Relaxed point defects in LiRbO (Pnma)

Each is one defect in a periodic cell, named by the atoms that it adds and removes. Nearby atoms may have rearranged, and its site needn't be the most stable one. Unless it was free, the lattice is the bulk crystal's, which may come from another functional.

One interstitial H atom (HLi16O16Rb16, charge +1), relaxed in r2SCAN:
49
Lattice="-6.5249 -6.987 0 6.5249 -6.987 0 -6.5249 0 8.8798" pbc="T T T"
Li 0.692 -13.076 0.036
Li -0.64 -7.838 0.04
Li -0.641 -4.344 0.039
Li -0.654 -11.336 0.052
Li -0.652 -0.846 0.06
O -1.183 -13.078 0.521
O -1.189 -9.587 0.479
O -1.187 -6.092 0.477
O -1.187 -2.596 0.477
Rb -3.183 -7.921 1.548
Rb -3.31 -11.344 1.611
Rb 3.228 -7.798 1.617
Rb -3.194 -4.237 1.555
Rb -0.138 -11.221 2.815
Rb -6.648 -8.002 2.816
Rb 0.016 -7.838 2.866
Rb 0.011 -4.41 2.866
H -4.69 -6.095 3.036
O -4.472 -9.608 4
O -4.443 -6.12 3.968
O 2.048 -6.122 4.027
O -4.472 -2.634 4.005
Li -3.934 -11.362 4.441
Li -3.93 -0.882 4.441
Li -2.597 -13.109 4.485
Li -2.582 -9.633 4.488
Li -3.902 -7.943 4.453
Li -2.45 -6.121 4.494
Li -3.902 -4.296 4.469
Li -2.576 -2.612 4.479
O -2.052 -11.362 4.911
O -8.571 -7.87 4.901
O -2.089 -7.855 4.905
O -2.087 -4.387 4.909
Rb -6.519 -9.657 6.086
Rb -6.575 -6.141 6.093
Rb 0.054 -6.144 6.117
Rb -6.528 -2.624 6.085
Rb -3.246 -9.574 7.29
Rb -9.776 -6.071 7.307
Rb -3.241 -2.57 7.29
Rb -3.214 -6.076 7.354
O -5.307 -7.835 8.411
O -5.309 -4.345 8.405
O -5.297 -11.335 8.487
O -11.819 -7.831 8.492
Li -5.834 -9.583 8.873
Li -5.843 -6.089 8.851
Li -5.832 -2.597 8.873

One interstitial H atom (HLi16O16Rb16, charge -1), relaxed in r2SCAN:
49
Lattice="-6.5249 -6.987 0 6.5249 -6.987 0 -6.5249 0 8.8798" pbc="T T T"
Li -0.628 -11.365 0.032
Li 0.724 -9.609 0.041
Li -0.628 -7.854 0.032
Li 0.765 -2.622 0.007
O -1.237 -2.622 0.32
O -1.182 -6.1 0.373
O 5.346 -6.132 0.382
O -1.151 -9.609 0.452
H -4.904 -9.604 1.521
Rb -3.192 -11.437 1.642
Rb 3.354 -7.886 1.584
Rb -3.183 -7.775 1.648
Rb -3.169 -4.347 1.586
Rb 0.087 -11.358 2.782
Rb -6.451 -7.901 2.815
Rb 0.089 -7.852 2.78
Rb 0.082 -4.313 2.826
O -4.427 -2.623 3.907
O -4.436 -6.115 3.969
O 2.095 -6.118 3.967
Li -2.559 -13.118 4.393
Li -2.564 -6.104 4.396
Li -3.922 -4.362 4.417
Li -3.917 -0.884 4.413
Li -3.92 -11.359 4.498
Li -2.581 -9.611 4.509
Li -3.924 -7.863 4.496
Li -2.584 -2.625 4.468
O -4.518 -9.611 4.552
O -1.999 -11.381 4.743
O -1.999 -7.842 4.737
O -8.577 -7.869 4.864
O -2.058 -4.368 4.872
Rb -6.501 -6.157 5.969
Rb 0.026 -6.092 5.962
Rb -6.496 -2.629 6.016
Rb -6.65 -9.616 6.197
Rb -9.774 -6.1 7.216
Rb -3.246 -6.125 7.22
Rb -3.325 -9.606 7.251
Rb -3.336 -2.617 7.385
O -5.382 -4.427 8.076
O -5.386 -0.812 8.071
O -5.266 -11.358 8.521
O -5.268 -7.859 8.52
Li -5.845 -13.122 8.755
Li -5.844 -6.093 8.757
Li -7.175 -4.344 8.758
Li -7.176 -0.901 8.755

One interstitial H atom (HLi16O16Rb16, atomic moments summing to 0.6 μB), relaxed in r2SCAN:
49
Lattice="-6.5249 -6.987 0 6.5249 -6.987 0 -6.5249 0 8.8798" pbc="T T T"
Li 0.74 -2.621 0.037
O -1.177 -6.095 0.337
O 5.349 -6.135 0.342
O -1.227 -2.621 0.324
O -1.174 -9.609 0.369
Rb -3.231 -11.472 1.452
Rb 3.266 -7.892 1.516
Rb -3.232 -7.742 1.452
Rb -3.258 -4.337 1.514
Rb -6.622 -7.721 2.719
Rb -0.097 -4.509 2.726
Rb 0.034 -11.317 2.757
Rb 0.035 -7.901 2.758
H -4.673 -9.61 3.467
O -4.434 -6.118 3.909
O 2.092 -6.114 3.905
O -4.445 -2.623 3.89
Li -2.545 -13.133 4.366
Li -3.869 -11.435 4.444
Li -3.868 -7.784 4.446
Li -2.544 -6.087 4.366
Li -3.919 -4.366 4.354
Li -2.582 -2.624 4.4
Li -3.919 -0.88 4.353
O -4.464 -9.609 4.456
Li -2.455 -9.61 4.483
O -2.007 -11.377 4.773
O -8.576 -7.872 4.836
O -2.007 -7.844 4.773
O -2.053 -4.362 4.843
Rb -6.488 -6.131 5.964
Rb 0.039 -6.117 5.963
Rb -6.683 -9.616 6.131
Rb -6.46 -2.63 6.056
Rb -3.29 -9.605 7.22
Rb -9.747 -6.114 7.181
Rb -3.22 -6.105 7.181
Rb -3.29 -2.616 7.246
O -5.318 -4.378 8.25
O -5.318 -0.862 8.251
O -5.286 -11.356 8.393
O -5.286 -7.86 8.393
Li -5.835 -13.114 8.745
Li -5.835 -6.101 8.742
Li -7.161 -11.365 8.848
Li -5.827 -9.608 8.81
Li -7.161 -7.852 8.847
Li -7.179 -4.344 8.752
Li -7.179 -0.899 8.752
